Relaxed point defects in Ti7GeO16 (Pc)

Each is one defect in a periodic cell, named by the atoms that it adds and removes. Nearby atoms may have rearranged, and its site needn't be the most stable one. Unless it was free, the lattice is the bulk crystal's, which may come from another functional.

O in place of one Ge atom (Ge3O65Ti28, charge -2), loosely relaxed in r2SCAN:
96
Lattice="-5.7689 0 -6.9707 0 -9.7583 0 -8.4469 0 6.9909" pbc="T T T"
O -5.982 -9.118 -5.361
O -5.81 -4.11 -5.321
Ti -4.989 -2.477 -4.714
O -4.377 -7.143 -4.553
O -6.953 -6.453 -4.538
O -6.854 -1.701 -4.516
O -8.147 -8.938 -3.755
O -8.087 -4.082 -3.752
O -4.536 -0.833 -3.77
O -4.384 -5.9 -3.702
Ti -6.386 -9.674 -3.581
Ti -6.436 -4.971 -3.594
O -9.107 -1.616 -2.955
O -9.098 -6.504 -2.939
O -5.477 -3.313 -2.924
O -5.602 -8.262 -2.753
O -10.12 -8.935 -1.876
O -3.004 -8.934 -1.877
O -10.079 -4.06 -1.886
O -2.957 -4.069 -1.891
O -6.518 -0.895 -1.874
O -6.527 -5.721 -1.842
Ti -9.216 -7.322 -1.272
Ti -2.086 -7.315 -1.271
Ge -5.705 -2.459 -1.272
Ti -9.193 -2.444 -1.3
Ti -5.634 -7.331 -1.231
Ti -2.084 -2.436 -1.24
O -11.061 -6.479 -1.084
O -3.951 -6.499 -1.051
O -7.49 -3.26 -1.077
O -4.008 -1.655 -1.089
O -11.122 -1.633 -1.074
O -7.56 -8.168 -1.027
O -12.338 -8.926 -0.264
O -8.767 -5.692 -0.281
O -1.674 -5.709 -0.286
O -12.316 -3.994 -0.326
O -5.204 -4.016 -0.318
O -8.795 -0.833 -0.282
O -1.684 -0.844 -0.312
O -5.227 -8.964 -0.216
Ti -10.672 -4.861 -0.086
Ti -3.551 -4.874 -0.076
Ti -10.69 -0.027 -0.114
Ti -7.104 -0.004 -0.073
Ti -3.572 -0.048 -0.091
Ti -14.201 -9.716 0.014
Ti -7.079 -4.925 -0.042
O -13.295 -6.395 0.323
O -2.654 -8.169 0.516
O -9.79 -8.143 0.54
O -9.749 -3.257 0.532
O -2.61 -3.281 0.534
O -13.296 -1.655 0.525
O -6.175 -1.652 0.5
O -6.19 -6.504 0.597
O -7.2 -8.897 1.604
O -10.721 -5.688 1.598
O -3.673 -5.693 1.598
O -7.18 -4.025 1.609
O -10.792 -0.781 1.62
O -3.657 -0.843 1.607
Ti -9.785 -7.285 2.187
Ti -2.738 -7.33 2.187
Ti -9.874 -2.392 2.18
Ti -6.277 -2.413 2.218
Ti -2.725 -2.445 2.242
Ge -6.376 -7.327 2.278
O -4.692 -8.121 2.409
O -8.123 -6.472 2.381
O -11.725 -3.265 2.426
O -4.637 -3.278 2.419
O -8.194 -1.582 2.387
O -11.698 -7.967 2.58
O -9.469 -8.918 3.19
O -5.873 -5.739 3.18
O -9.41 -4.014 3.181
O -5.893 -0.804 3.187
Ti -7.778 -9.755 3.448
Ti -4.228 -9.705 3.375
Ti -11.199 -4.856 3.439
Ti -4.21 -4.908 3.398
Ti -7.707 -4.79 3.431
Ti -11.335 -0.034 3.475
O -6.879 -8.118 3.965
O -10.421 -1.596 4.027
O -10.32 -6.454 4.051
O -6.84 -3.222 4.057
O -7.896 -5.667 5.017
O -7.835 -0.861 5.08
Ti -7.011 -7.26 5.757
Ge -7.051 -2.42 5.765
O -8.87 -8.164 5.883
O -8.823 -3.215 5.873
Ti -8.42 -4.923 6.912

O in place of one Ge atom (Ge3O65Ti28, charge -4), loosely relaxed in r2SCAN:
96
Lattice="-5.7689 0 -6.9707 0 -9.7583 0 -8.4469 0 6.9909" pbc="T T T"
O -5.959 -9.066 -5.373
O -5.808 -4.078 -5.348
Ti -8.457 -2.488 -4.726
Ti -4.954 -2.484 -4.652
O -7.186 -6.398 -4.638
O -6.864 -1.656 -4.558
O -4.995 -6.324 -4.136
O -8.149 -8.95 -3.773
O -8.112 -4.092 -3.776
O -4.532 -0.833 -3.789
Ti -6.366 -9.665 -3.615
Ti -6.276 -5.059 -3.638
O -4.357 -5.355 -3.318
O -9.1 -1.631 -2.951
O -9.149 -6.52 -2.941
O -5.544 -3.195 -2.94
O -5.572 -8.287 -2.755
O -10.104 -8.961 -1.889
O -2.993 -8.942 -1.891
O -10.086 -4.082 -1.885
O -2.868 -4.042 -1.887
O -6.526 -0.871 -1.871
O -6.559 -5.768 -1.844
Ti -9.216 -7.336 -1.277
Ti -9.198 -2.473 -1.304
Ge -5.718 -2.438 -1.275
Ti -2.057 -2.403 -1.311
Ti -2.104 -7.364 -1.249
Ti -5.626 -7.35 -1.227
O -11.064 -6.503 -1.061
O -7.499 -3.27 -1.082
O -11.115 -1.659 -1.082
O -4 -1.659 -1.107
O -7.558 -8.189 -1.042
O -3.959 -6.516 -1.043
O -5.203 -4.023 -0.37
O -12.325 -8.952 -0.285
O -8.772 -5.705 -0.284
O -1.668 -5.719 -0.305
O -12.3 -4.015 -0.315
O -8.787 -0.861 -0.293
O -1.677 -0.834 -0.305
O -5.228 -8.981 -0.217
Ti -10.659 -4.883 -0.074
Ti -7.069 -4.949 -0.081
Ti -3.529 -4.851 -0.097
Ti -3.567 -0.075 -0.101
Ti -10.68 -0.039 -0.143
Ti -7.106 -0.016 -0.08
Ti -14.188 -9.747 0.031
O -13.277 -6.423 0.382
O -9.751 -8.17 0.503
O -2.677 -8.191 0.49
O -9.733 -3.284 0.529
O -2.613 -3.282 0.53
O -13.279 -1.655 0.529
O -6.169 -1.668 0.488
O -6.217 -6.53 0.591
O -3.771 -5.679 1.543
O -7.189 -8.927 1.601
O -10.742 -5.694 1.622
O -7.154 -4.054 1.588
O -3.661 -0.851 1.594
O -10.746 -0.824 1.577
Ti -9.931 -7.41 2.203
Ti -2.839 -7.345 2.171
Ti -9.854 -2.374 2.178
Ti -6.289 -2.442 2.216
Ge -6.426 -7.336 2.288
O -11.597 -8.196 2.43
O -4.74 -8.15 2.411
O -8.152 -6.515 2.412
O -4.641 -3.271 2.411
O -11.676 -3.232 2.419
O -8.154 -1.598 2.376
O -9.386 -8.972 3.225
O -5.869 -5.751 3.177
O -9.321 -4.003 3.171
O -5.869 -0.836 3.19
Ti -4.2 -9.741 3.35
Ti -11.335 -9.687 3.375
Ti -7.65 -4.868 3.417
Ti -4.149 -4.882 3.372
Ti -11.02 -4.838 3.428
Ti -7.727 -0.022 3.466
O -6.863 -8.141 3.991
O -10.353 -6.508 4.046
O -10.37 -1.621 4.004
O -6.821 -3.254 4.058
O -7.89 -5.68 5.049
O -7.822 -0.89 5.087
Ti -7.022 -7.274 5.796
Ge -7.05 -2.448 5.774
O -8.864 -8.174 5.902
O -8.805 -3.231 5.89
Ti -8.421 -4.942 6.929

O in place of one Ge atom (Ge3O65Ti28, charge -1, atomic moments summing to 0.9 μB), loosely relaxed in r2SCAN:
96
Lattice="-5.7689 0 -6.9707 0 -9.7583 0 -8.4469 0 6.9909" pbc="T T T"
O -5.988 -9.111 -5.358
O -5.809 -4.117 -5.311
Ti -4.975 -2.479 -4.698
O -6.963 -6.437 -4.538
O -6.854 -1.701 -4.523
O -4.473 -7.169 -4.42
O -8.147 -8.935 -3.759
O -4.37 -5.914 -3.814
O -8.108 -4.063 -3.75
O -4.533 -0.832 -3.776
Ti -6.396 -9.69 -3.574
Ti -6.489 -4.934 -3.585
O -9.108 -1.607 -2.964
O -9.099 -6.494 -2.943
O -5.479 -3.311 -2.927
O -5.619 -8.263 -2.747
O -10.122 -8.932 -1.871
O -3.009 -8.931 -1.91
O -6.518 -5.721 -1.858
O -10.082 -4.057 -1.885
O -2.947 -4.081 -1.901
O -6.523 -0.898 -1.872
Ti -9.214 -7.312 -1.273
Ti -2.083 -7.329 -1.261
Ge -5.705 -2.458 -1.273
Ti -9.19 -2.438 -1.31
Ti -5.656 -7.33 -1.211
Ti -2.083 -2.458 -1.192
O -11.062 -6.478 -1.087
O -3.962 -6.497 -1.09
O -7.489 -3.263 -1.082
O -4.01 -1.656 -1.094
O -11.121 -1.635 -1.069
O -7.568 -8.171 -1.018
O -12.341 -8.93 -0.255
O -8.76 -5.691 -0.288
O -1.668 -5.718 -0.294
O -12.312 -3.996 -0.316
O -5.203 -4.016 -0.324
O -8.799 -0.834 -0.281
O -1.69 -0.842 -0.316
O -5.234 -8.964 -0.217
Ti -10.671 -4.865 -0.101
Ti -3.561 -4.895 -0.086
Ti -10.685 -0.023 -0.124
Ti -7.107 -0.007 -0.068
Ti -3.582 -0.048 -0.106
Ti -14.201 -9.725 0.021
Ti -7.077 -4.915 -0.042
O -13.259 -6.405 0.377
O -2.661 -8.164 0.497
O -9.734 -3.26 0.521
O -2.619 -3.29 0.532
O -13.299 -1.655 0.535
O -6.179 -1.654 0.499
O -9.808 -8.137 0.55
O -6.189 -6.501 0.599
O -7.203 -8.897 1.609
O -10.692 -5.68 1.597
O -3.677 -5.693 1.594
O -7.179 -4.027 1.613
O -10.784 -0.785 1.624
O -3.662 -0.831 1.6
Ti -9.853 -2.386 2.142
Ti -9.749 -7.265 2.19
Ti -2.738 -7.331 2.186
Ti -6.278 -2.406 2.211
Ti -2.743 -2.414 2.229
Ge -6.367 -7.337 2.273
O -4.69 -8.117 2.412
O -8.113 -6.474 2.382
O -11.707 -3.271 2.425
O -4.644 -3.271 2.418
O -8.188 -1.577 2.39
O -11.809 -7.903 2.469
O -9.495 -8.911 3.184
O -5.877 -5.742 3.184
O -9.382 -4.006 3.192
O -5.899 -0.799 3.192
Ti -4.231 -9.699 3.378
Ti -4.209 -4.897 3.39
Ti -11.082 -4.819 3.429
Ti -7.779 -9.748 3.456
Ti -7.65 -4.792 3.456
Ti -11.284 -0.112 3.489
O -6.879 -8.114 3.97
O -10.335 -6.476 4.026
O -10.412 -1.618 4.033
O -6.837 -3.221 4.073
O -7.892 -5.676 5.036
O -7.836 -0.867 5.078
Ti -7.007 -7.277 5.772
Ge -7.053 -2.417 5.785
O -8.867 -8.163 5.89
O -8.822 -3.225 5.89
Ti -8.409 -4.937 6.94

O in place of one Ge atom (Ge3O65Ti28, charge -3, atomic moments summing to 0.9 μB), loosely relaxed in r2SCAN:
96
Lattice="-5.7689 0 -6.9707 0 -9.7583 0 -8.4469 0 6.9909" pbc="T T T"
O -5.964 -9.069 -5.375
O -5.806 -4.119 -5.316
O -7.186 -6.391 -4.614
Ti -4.954 -2.482 -4.646
O -6.858 -1.657 -4.554
O -4.859 -6.395 -4.169
O -8.146 -8.945 -3.776
O -8.101 -4.081 -3.759
O -4.535 -0.833 -3.786
Ti -6.364 -9.65 -3.612
Ti -6.396 -5.028 -3.625
O -4.415 -5.403 -3.408
O -9.099 -1.627 -2.957
O -9.15 -6.512 -2.942
O -5.552 -3.21 -2.935
O -5.571 -8.216 -2.801
O -10.105 -8.958 -1.89
O -2.998 -8.938 -1.891
O -6.555 -5.75 -1.871
O -10.085 -4.083 -1.882
O -2.891 -4.055 -1.893
O -6.517 -0.858 -1.88
Ti -9.213 -7.331 -1.273
Ti -9.202 -2.47 -1.305
Ge -5.722 -2.432 -1.275
Ti -2.058 -2.409 -1.313
Ti -5.635 -7.354 -1.212
Ti -2.101 -7.359 -1.244
O -11.065 -6.504 -1.056
O -3.974 -6.499 -1.063
O -7.499 -3.264 -1.079
O -11.115 -1.66 -1.079
O -4.002 -1.661 -1.109
O -7.553 -8.184 -1.049
O -5.209 -4.018 -0.366
O -12.327 -8.952 -0.279
O -8.767 -5.703 -0.287
O -1.673 -5.717 -0.299
O -12.303 -4.019 -0.308
O -8.786 -0.859 -0.296
O -1.681 -0.836 -0.312
O -5.226 -8.973 -0.234
Ti -10.68 -0.037 -0.15
Ti -10.661 -4.884 -0.066
Ti -7.072 -4.935 -0.062
Ti -3.541 -4.852 -0.094
Ti -3.564 -0.077 -0.113
Ti -7.111 -0.013 -0.082
Ti -14.188 -9.754 0.024
O -13.281 -6.425 0.403
O -9.744 -8.174 0.5
O -2.682 -8.179 0.489
O -9.733 -3.286 0.531
O -2.613 -3.284 0.531
O -13.287 -1.664 0.537
O -6.17 -1.66 0.488
O -6.218 -6.521 0.59
O -7.188 -8.929 1.599
O -10.737 -5.698 1.626
O -3.763 -5.679 1.556
O -7.154 -4.053 1.594
O -10.75 -0.834 1.573
O -3.655 -0.847 1.593
Ti -9.92 -7.416 2.199
Ti -2.861 -7.356 2.168
Ti -2.699 -2.459 2.228
Ti -9.846 -2.354 2.168
Ti -6.282 -2.437 2.214
Ge -6.429 -7.344 2.281
O -11.583 -8.217 2.416
O -4.74 -8.144 2.408
O -8.147 -6.516 2.419
O -11.688 -3.267 2.436
O -4.636 -3.271 2.413
O -8.15 -1.6 2.377
O -9.379 -8.976 3.232
O -5.868 -5.759 3.183
O -9.307 -4.001 3.181
O -5.866 -0.837 3.19
Ti -11.322 -9.693 3.38
Ti -4.201 -9.739 3.357
Ti -7.623 -4.877 3.431
Ti -4.169 -4.883 3.377
Ti -10.952 -4.81 3.428
Ti -7.72 -0.02 3.474
O -6.859 -8.14 3.997
O -10.381 -6.501 4.043
O -10.37 -1.635 3.999
O -6.817 -3.258 4.066
O -7.892 -5.686 5.054
O -7.818 -0.895 5.09
Ti -7.02 -7.279 5.802
Ge -7.051 -2.452 5.781
O -8.869 -8.172 5.906
O -8.809 -3.24 5.895
Ti -8.421 -4.944 6.936

Ti in place of one O atom (Ge4O63Ti29, charge +2), loosely relaxed in r2SCAN:
96
Lattice="-5.7689 0 -6.9707 0 -9.7583 0 -8.4469 0 6.9909" pbc="T T T"
O -5.842 -8.823 -5.337
O -5.798 -4.146 -5.268
Ge -5.26 -7.092 -4.928
Ti -4.943 -2.446 -4.705
O -6.95 -6.411 -4.564
O -6.829 -1.587 -4.582
O -8.104 -8.923 -3.771
O -4.522 -0.832 -3.78
O -8.149 -3.994 -3.743
Ti -6.568 -4.778 -3.484
Ti -6.418 -0.002 -3.524
Ti -3.813 -7.377 -2.976
O -9.083 -6.463 -2.951
O -9.076 -1.586 -2.98
O -5.499 -3.276 -2.915
O -5.558 -8.178 -2.752
O -2.975 -8.917 -1.952
O -10.105 -8.93 -1.872
O -6.554 -5.701 -1.853
O -10.089 -4.064 -1.884
O -2.96 -4.054 -1.884
O -6.5 -0.873 -1.865
Ti -9.237 -7.291 -1.273
Ti -9.218 -2.442 -1.332
Ti -2.099 -2.417 -1.263
O -4.033 -6.509 -1.173
Ge -5.688 -2.441 -1.237
Ti -1.975 -7.32 -1.131
O -11.067 -6.491 -1.065
O -7.48 -3.243 -1.094
O -11.089 -1.647 -1.076
O -3.989 -1.638 -1.107
O -7.577 -8.189 -1.018
Ti -5.866 -7.308 -1.028
O -8.771 -5.7 -0.265
O -1.662 -5.667 -0.261
O -12.321 -4.01 -0.301
O -5.221 -4.012 -0.314
O -8.778 -0.853 -0.287
O -1.667 -0.8 -0.302
O -12.309 -8.925 -0.248
O -5.225 -8.94 -0.214
Ti -3.566 -4.853 -0.105
Ti -10.658 -0.026 -0.134
Ti -3.582 -0.031 -0.129
Ti -10.67 -4.879 -0.045
Ti -7.139 -4.822 -0.015
Ti -14.177 -0.005 0.014
Ti -7.116 -0.046 0
O -13.328 -6.438 0.439
O -9.741 -8.166 0.524
O -2.651 -8.133 0.52
O -9.697 -3.298 0.51
O -2.631 -3.269 0.529
O -6.153 -1.651 0.5
O -13.267 -1.643 0.536
O -6.214 -6.463 0.645
O -7.165 -8.899 1.628
O -10.778 -5.731 1.615
O -3.686 -5.68 1.578
O -7.195 -4.019 1.646
O -10.711 -0.871 1.597
O -3.664 -0.799 1.581
Ti -9.76 -2.433 2.137
Ti -9.793 -7.359 2.175
Ti -2.86 -7.318 2.206
Ti -6.263 -2.42 2.243
Ti -2.764 -2.365 2.171
Ge -6.391 -7.326 2.307
O -11.61 -8.25 2.446
O -4.683 -8.096 2.416
O -8.139 -6.51 2.441
O -11.704 -3.254 2.385
O -4.619 -3.254 2.398
O -8.132 -1.579 2.385
O -9.362 -8.958 3.228
O -5.885 -5.744 3.215
O -9.371 -4.06 3.198
O -5.857 -0.818 3.212
Ti -11.2 -0.139 3.349
Ti -4.212 -9.711 3.398
Ti -4.236 -4.872 3.402
Ti -11.106 -4.742 3.395
Ti -7.66 -4.846 3.493
Ti -7.731 -0.033 3.482
O -6.818 -8.134 4
O -10.457 -6.498 4.044
O -10.324 -1.687 4.01
O -6.824 -3.24 4.078
O -7.914 -5.714 5.1
O -7.81 -0.868 5.138
Ti -6.967 -7.324 5.704
Ge -7.01 -2.432 5.769
O -8.797 -8.217 5.898
O -8.813 -3.215 5.909
Ti -8.447 -4.81 6.92

Ti in place of one O atom (Ge4O63Ti29, charge +4), loosely relaxed in r2SCAN:
96
Lattice="-5.7689 0 -6.9707 0 -9.7583 0 -8.4469 0 6.9909" pbc="T T T"
O -5.852 -8.828 -5.344
O -5.782 -4.168 -5.245
Ge -5.265 -7.114 -4.939
Ti -4.933 -2.465 -4.682
O -6.95 -6.41 -4.569
O -6.824 -1.597 -4.599
O -8.111 -8.914 -3.789
O -4.528 -0.842 -3.776
O -8.161 -3.986 -3.745
Ti -6.6 -4.78 -3.485
Ti -6.457 -0.035 -3.535
O -9.081 -6.457 -2.962
O -9.071 -1.577 -2.994
Ti -3.88 -7.445 -2.895
O -5.496 -3.287 -2.919
O -5.57 -8.193 -2.761
O -2.997 -8.896 -1.967
O -10.115 -8.917 -1.878
O -6.56 -5.717 -1.854
O -10.093 -4.063 -1.88
O -2.939 -4.059 -1.894
O -6.514 -0.877 -1.877
Ti -9.245 -7.283 -1.279
Ti -9.221 -2.431 -1.35
Ti -2.083 -2.412 -1.277
O -4.045 -6.508 -1.233
Ge -5.686 -2.436 -1.249
Ti -1.886 -7.312 -1.055
O -11.061 -6.478 -1.059
O -7.479 -3.244 -1.106
O -11.085 -1.649 -1.08
O -3.982 -1.631 -1.124
O -7.587 -8.203 -1.028
Ti -5.931 -7.302 -0.98
O -8.774 -5.704 -0.259
O -1.651 -5.674 -0.265
O -12.316 -4.011 -0.292
O -5.222 -4.01 -0.323
O -8.788 -0.859 -0.286
O -1.672 -0.795 -0.31
O -12.316 -8.923 -0.238
O -5.239 -8.939 -0.229
Ti -10.663 -0.017 -0.157
Ti -3.574 -4.819 -0.106
Ti -3.604 -0.04 -0.13
Ti -10.656 -4.872 -0.035
Ti -7.161 -4.793 -0.016
Ti -14.171 -0.05 0.041
Ti -7.128 -0.06 0.016
O -13.317 -6.442 0.441
O -9.752 -8.162 0.526
O -2.652 -8.118 0.482
O -9.684 -3.306 0.511
O -2.622 -3.271 0.516
O -13.263 -1.655 0.546
O -6.145 -1.651 0.486
O -6.219 -6.451 0.653
O -7.175 -8.892 1.626
O -3.689 -5.674 1.559
O -10.724 -0.864 1.587
O -3.672 -0.797 1.573
O -10.77 -5.722 1.656
O -7.187 -4.018 1.652
Ti -9.737 -2.386 2.102
Ti -9.8 -7.386 2.181
Ti -2.875 -7.303 2.209
Ti -6.255 -2.414 2.237
Ti -2.777 -2.359 2.161
Ge -6.403 -7.331 2.313
O -4.686 -8.092 2.402
O -11.683 -3.275 2.407
O -4.612 -3.253 2.388
O -8.113 -1.563 2.367
O -11.638 -8.255 2.483
O -8.153 -6.511 2.46
O -9.374 -8.959 3.234
O -5.878 -5.756 3.22
O -9.324 -4.016 3.211
O -5.859 -0.814 3.211
Ti -11.211 -0.162 3.336
Ti -4.223 -9.704 3.393
Ti -4.237 -4.858 3.406
Ti -10.967 -4.698 3.382
Ti -7.604 -4.859 3.504
Ti -7.73 -0.03 3.494
O -6.818 -8.14 4.007
O -10.302 -1.68 3.995
O -10.573 -6.512 4.066
O -6.805 -3.242 4.077
O -7.915 -5.72 5.103
O -7.808 -0.868 5.147
Ti -6.941 -7.323 5.707
Ge -6.999 -2.433 5.763
O -8.79 -8.221 5.9
O -8.8 -3.219 5.911
Ti -8.411 -4.795 6.934

Ti in place of one O atom (Ge4O63Ti29, charge +6), loosely relaxed in r2SCAN:
96
Lattice="-5.7689 0 -6.9707 0 -9.7583 0 -8.4469 0 6.9909" pbc="T T T"
O -5.815 -8.826 -5.337
O -5.883 -4.016 -5.302
Ti -4.95 -2.429 -4.755
O -6.819 -1.565 -4.59
Ge -5.223 -7.251 -4.496
O -6.872 -6.431 -4.502
O -8.109 -8.909 -3.754
O -4.561 -0.807 -3.764
O -4.542 -5.704 -3.739
O -8.108 -4.003 -3.737
Ti -6.448 -4.748 -3.456
Ti -6.444 -0.053 -3.492
Ti -2.934 -4.791 -3.391
O -9.04 -1.547 -2.974
O -5.535 -8.139 -2.91
O -9.097 -6.468 -2.91
O -5.455 -3.222 -2.902
O -10.087 -3.966 -1.979
O -2.986 -8.909 -1.895
O -6.504 -0.88 -1.851
O -10.085 -8.902 -1.813
O -6.569 -5.701 -1.811
O -2.991 -4.009 -1.806
Ti -9.019 -2.412 -1.37
Ti -9.152 -7.295 -1.279
Ti -5.627 -7.267 -1.215
Ti -2.171 -7.299 -1.221
Ge -5.641 -2.431 -1.208
Ti -2.093 -2.374 -1.221
O -3.941 -6.44 -1.082
O -7.425 -3.265 -1.094
O -11.125 -1.662 -1.122
O -3.972 -1.604 -1.076
O -7.533 -8.148 -1.046
O -11.202 -6.49 -0.885
Ti -10.597 -4.638 -0.41
O -12.283 -8.898 -0.289
O -5.235 -8.902 -0.253
O -1.635 -5.692 -0.265
O -12.351 -4.004 -0.301
O -5.207 -3.999 -0.273
O -8.756 -0.833 -0.286
O -1.677 -0.783 -0.262
O -8.859 -5.664 -0.213
Ti -10.545 -0.26 -0.186
Ti -3.587 -0.015 -0.068
Ti -7.029 -9.699 -0.018
Ti -0.034 -9.734 0.005
Ti -7.113 -4.93 -0.03
Ti -3.56 -4.805 -0.04
Ti -0.036 -4.822 0.004
O -2.62 -8.129 0.508
O -9.731 -3.235 0.468
O -2.602 -3.243 0.544
O -13.274 -1.585 0.519
O -6.151 -1.617 0.496
O -6.165 -6.479 0.577
O -9.842 -8.007 0.706
Ti -11.645 -7.541 0.68
O -13.212 -6.463 0.722
O -7.203 -8.87 1.622
O -3.65 -5.71 1.613
O -7.199 -4.042 1.637
O -10.766 -0.814 1.624
O -3.664 -0.797 1.615
Ge -6.317 -7.308 2.237
Ti -2.753 -7.35 2.208
Ti -9.895 -2.461 2.18
Ti -6.242 -2.451 2.176
Ti -2.736 -2.392 2.209
O -4.642 -8.106 2.396
O -8.076 -6.495 2.437
O -11.734 -3.344 2.387
O -4.608 -3.268 2.385
O -8.185 -1.643 2.386
O -11.769 -8.01 2.475
Ti -9.576 -7.487 2.578
O -9.522 -4.172 3.093
O -5.886 -5.755 3.235
O -5.86 -0.846 3.2
Ti -4.21 -4.929 3.266
Ti -4.207 -9.676 3.409
O -9.385 -9.053 3.352
Ti -7.744 -4.733 3.393
Ti -7.655 -0.192 3.431
Ti -11.339 -0.101 3.49
O -6.8 -8.181 3.919
O -10.398 -6.468 3.963
O -10.432 -1.664 4.016
O -6.884 -3.224 4.065
O -7.952 -5.631 5.096
O -7.845 -0.843 5.154
Ti -7.229 -7.241 5.373
Ge -7.088 -2.439 5.767
O -8.826 -8.114 5.891
O -8.84 -3.23 5.936

Ti in place of one O atom (Ge4O63Ti29, charge +3, atomic moments summing to 0.8 μB), loosely relaxed in r2SCAN:
96
Lattice="-5.7689 0 -6.9707 0 -9.7583 0 -8.4469 0 6.9909" pbc="T T T"
O -5.854 -8.83 -5.344
O -5.793 -4.156 -5.257
Ge -5.281 -7.107 -4.948
Ti -4.94 -2.453 -4.693
O -6.955 -6.405 -4.571
O -6.827 -1.589 -4.584
O -8.107 -8.916 -3.777
O -4.526 -0.834 -3.778
O -8.156 -3.988 -3.742
Ti -6.587 -4.775 -3.483
Ti -6.432 -0.009 -3.52
Ti -3.841 -7.369 -2.979
O -9.083 -6.459 -2.956
O -9.076 -1.582 -2.985
O -5.5 -3.28 -2.915
O -5.562 -8.183 -2.749
O -2.983 -8.892 -1.956
O -10.11 -8.926 -1.873
O -6.556 -5.707 -1.853
O -10.093 -4.064 -1.88
O -2.95 -4.06 -1.889
O -6.509 -0.875 -1.868
Ti -9.235 -7.291 -1.279
Ti -9.22 -2.438 -1.339
Ti -2.093 -2.417 -1.267
O -4.034 -6.505 -1.192
Ge -5.688 -2.437 -1.241
Ti -1.932 -7.326 -1.098
O -11.063 -6.486 -1.061
O -7.481 -3.245 -1.098
O -11.089 -1.648 -1.074
O -3.986 -1.635 -1.115
O -7.577 -8.194 -1.021
Ti -5.881 -7.305 -1.013
O -8.774 -5.704 -0.262
O -1.661 -5.678 -0.27
O -12.321 -4.012 -0.294
O -5.222 -4.009 -0.317
O -8.786 -0.858 -0.284
O -1.669 -0.802 -0.308
O -12.316 -8.925 -0.243
O -5.233 -8.942 -0.218
Ti -3.576 -4.842 -0.106
Ti -10.664 -0.023 -0.138
Ti -3.595 -0.031 -0.134
Ti -10.666 -4.878 -0.039
Ti -7.153 -4.812 -0.015
Ti -14.176 -0.029 0.026
Ti -7.126 -0.049 0.009
O -13.328 -6.44 0.431
O -9.743 -8.166 0.523
O -2.649 -8.129 0.504
O -9.693 -3.304 0.513
O -2.624 -3.273 0.522
O -6.152 -1.651 0.494
O -13.268 -1.65 0.541
O -6.214 -6.459 0.644
O -7.17 -8.894 1.629
O -10.771 -5.733 1.634
O -3.689 -5.677 1.57
O -7.19 -4.02 1.648
O -10.718 -0.867 1.599
O -3.666 -0.797 1.576
Ti -9.752 -2.412 2.122
Ti -9.786 -7.375 2.176
Ti -2.869 -7.313 2.207
Ti -6.259 -2.416 2.239
Ti -2.769 -2.358 2.163
Ge -6.393 -7.327 2.307
O -4.684 -8.094 2.41
O -8.14 -6.509 2.447
O -11.697 -3.267 2.397
O -4.615 -3.252 2.395
O -8.124 -1.574 2.379
O -11.613 -8.25 2.459
O -9.365 -8.962 3.23
O -5.881 -5.749 3.217
O -9.354 -4.046 3.203
O -5.857 -0.816 3.211
Ti -4.216 -9.71 3.399
Ti -4.237 -4.864 3.405
Ti -11.046 -4.729 3.39
Ti -11.207 -0.144 3.358
Ti -7.634 -4.85 3.497
Ti -7.728 -0.033 3.488
O -6.817 -8.136 4.003
O -10.318 -1.681 4.005
O -10.476 -6.511 4.061
O -6.816 -3.241 4.078
O -7.908 -5.715 5.1
O -7.808 -0.87 5.143
Ti -6.951 -7.323 5.702
Ge -7.005 -2.435 5.768
O -8.795 -8.22 5.897
O -8.808 -3.219 5.909
Ti -8.437 -4.805 6.925
